Relaxed point defects in Ba6Ge2O (P21/c)

Each is one defect in a periodic cell, named by the atoms that it adds and removes. Nearby atoms may have rearranged, and its site needn't be the most stable one. Unless it was free, the lattice is the bulk crystal's, which may come from another functional.

One interstitial Br atom (Ba36BrGe12O6, charge -1), loosely relaxed in r2SCAN:
55
Lattice="7.6109 8.1346 0.0055 7.6321 0 11.0248 7.5897 -8.1346 -11.0137" pbc="T T T"
Ge 11.771 -0.311 -8.363
Ba 15.855 0.116 -8.37
Br 10.611 -6.002 -8.336
Ba 10.133 -3.062 -8.07
Ba 13.559 -2.619 -6.156
Ba 12.857 1.719 -6.108
O 11.259 -3.702 -5.458
Ba 9.218 -5.394 -5.094
Ba 17.662 -1.676 -4.986
Ba 9.248 2.658 -4.888
Ba 10.009 -1.503 -4.667
Ge 18.883 0.681 -2.961
Ba 12.234 -4.241 -2.933
Ge 7.846 -3.412 -2.785
Ba 12.25 3.912 -2.84
Ge 15.481 -3.447 -2.676
Ba 14.495 -0.184 -2.726
Ge 11.299 0.713 -2.625
Ba 6.833 -0.195 -2.548
Ba 17.529 -1.31 -0.717
Ba 16.685 2.525 -0.692
Ba 9.052 2.488 -0.554
Ba 16.719 -5.614 -0.47
Ba 9.909 -1.385 -0.509
Ba 9.925 6.664 -0.446
O 15.349 0.168 -0.12
O 0.084 0.036 0.018
O 7.646 0.025 0.044
Ba 13.064 -6.537 0.447
Ba 13.843 -2.347 0.534
Ba 13.072 1.49 0.529
Ba 6.313 -2.465 0.643
Ba 6.203 5.678 0.609
Ba 5.414 1.459 0.671
Ba 16.146 0.416 2.561
Ge 14.706 -4.597 2.703
Ba 8.437 0.239 2.685
Ge 4.309 -1.074 2.792
Ge 11.657 -0.511 2.75
Ge 7.513 3.491 2.763
Ge 15.163 3.468 2.775
Ba 10.765 -3.798 2.874
Ba 10.809 4.073 2.876
Ba 13.65 -2.491 4.936
Ba 5.271 1.474 4.851
Ba 12.925 1.607 4.934
Ba 13.752 5.437 4.996
O 11.423 -3.973 5.554
O 11.518 3.94 5.568
Ba 9.234 2.622 6.136
Ba 10.053 -1.586 6.203
Ba 12.282 3.823 8.171
Ge 15.512 4.703 8.342
Ba 6.922 -0.223 8.413
Ge 11.274 0.62 8.382

One interstitial Br atom (Ba36BrGe12O6, charge +1), relaxed in r2SCAN:
55
Lattice="7.6109 8.1346 0.0055 7.6321 0 11.0248 7.5897 -8.1346 -11.0137" pbc="T T T"
Ge 7.409 -4.597 -8.272
Ba 16.052 0.378 -8.321
Ge 11.609 -0.561 -8.231
Ba 10.592 -3.743 -7.929
Ba 6.042 -2.549 -6.078
Ba 12.828 1.703 -6.134
Ba 13.659 -2.534 -6.042
O 11.385 -3.97 -5.421
Ba 17.61 -1.569 -4.882
Ba 9.189 -5.501 -4.826
Ba 9.998 -1.541 -4.801
Ba 12.217 3.879 -2.868
Ba 12.205 -4.255 -2.836
Ge 7.814 -3.407 -2.718
Ge 15.427 -3.411 -2.737
Ge 11.193 0.686 -2.728
Ge 18.831 0.657 -2.737
Ba 6.834 -0.187 -2.631
Ba 14.37 -0.173 -2.635
Ba 16.467 -5.768 -0.633
Ba 2.324 -1.377 -0.579
Ba 17.362 -1.302 -0.579
Ba 9.029 2.508 -0.612
Ba 16.597 2.543 -0.566
Ba 9.873 -1.403 -0.549
O 15.231 -8.074 0.023
Br 19.04 -4.009 0.02
O 7.655 0.021 0.036
O 15.2 0.102 -0.017
Ba 12.915 -6.642 0.604
Ba 6.257 -2.421 0.596
Ba 13.822 -2.388 0.64
Ba 5.492 1.419 0.606
Ba 12.98 1.524 0.577
Ba 6.384 5.89 0.672
Ba 8.483 0.298 2.664
Ba 16.026 0.307 2.658
Ge 15.042 3.525 2.744
Ge 11.655 -0.562 2.756
Ge 4.027 -0.538 2.767
Ge 7.427 3.534 2.768
Ba 10.64 -3.756 2.895
Ba 10.65 4.373 2.872
Ba 12.864 1.66 4.828
Ba 5.251 1.687 4.913
Ba 13.674 5.621 4.857
O 11.442 -4.008 5.524
O 11.468 4.096 5.455
Ba 9.199 2.654 6.079
Ba 16.82 2.668 6.106
Ba 10.031 -1.578 6.164
Ba 12.268 3.861 7.962
Ge 11.246 0.681 8.266
Ge 15.448 4.718 8.294
Ba 6.806 -0.259 8.353

One interstitial Br atom (Ba36BrGe12O6, atomic moments summing to 0.3 μB), loosely relaxed in r2SCAN:
55
Lattice="7.6109 8.1346 0.0055 7.6321 0 11.0248 7.5897 -8.1346 -11.0137" pbc="T T T"
Ba 15.847 0.119 -8.36
Br 10.611 -6.002 -8.339
Ge 11.784 -0.316 -8.348
Ba 10.133 -3.059 -8.042
Ba 13.569 -2.635 -6.162
Ba 12.87 1.718 -6.107
O 11.259 -3.694 -5.449
Ba 9.21 -5.381 -5.086
Ba 17.635 -1.678 -4.982
Ba 9.248 2.657 -4.881
Ba 10.042 -1.49 -4.631
Ge 18.87 0.678 -2.973
Ba 12.253 -4.261 -2.94
Ba 12.193 3.968 -2.879
Ge 7.799 -3.41 -2.779
Ge 15.483 -3.437 -2.678
Ba 14.491 -0.17 -2.727
Ba 6.845 -0.198 -2.583
Ge 11.288 0.775 -2.589
Ba 17.532 -1.309 -0.715
Ba 16.696 2.539 -0.699
Ba 16.712 -5.595 -0.465
Ba 9.952 -1.377 -0.505
Ba 9.023 2.416 -0.506
Ba 9.862 6.679 -0.436
O 15.35 0.164 -0.1
O 0.086 0.035 0.008
O 7.657 0.035 0.039
Ba 13.063 -6.543 0.454
Ba 13.85 -2.357 0.522
Ba 13.144 1.498 0.526
Ba 6.357 -2.39 0.597
Ba 6.191 5.667 0.621
Ba 5.384 1.454 0.652
Ba 16.174 0.421 2.574
Ge 14.708 -4.596 2.7
Ge 4.274 -1.116 2.718
Ge 11.669 -0.494 2.724
Ba 8.442 0.241 2.715
Ge 15.156 3.491 2.725
Ge 7.542 3.476 2.759
Ba 10.775 -3.796 2.879
Ba 10.838 4.023 2.937
Ba 5.258 1.433 4.83
Ba 13.664 -2.476 4.916
Ba 12.926 1.587 4.946
Ba 13.741 5.436 4.962
O 11.443 -3.97 5.567
O 11.495 3.938 5.557
Ba 10.042 -1.576 6.196
Ba 9.217 2.602 6.16
Ba 12.281 3.818 8.162
Ba 6.892 -0.231 8.409
Ge 11.281 0.604 8.389
Ge 15.524 4.673 8.381
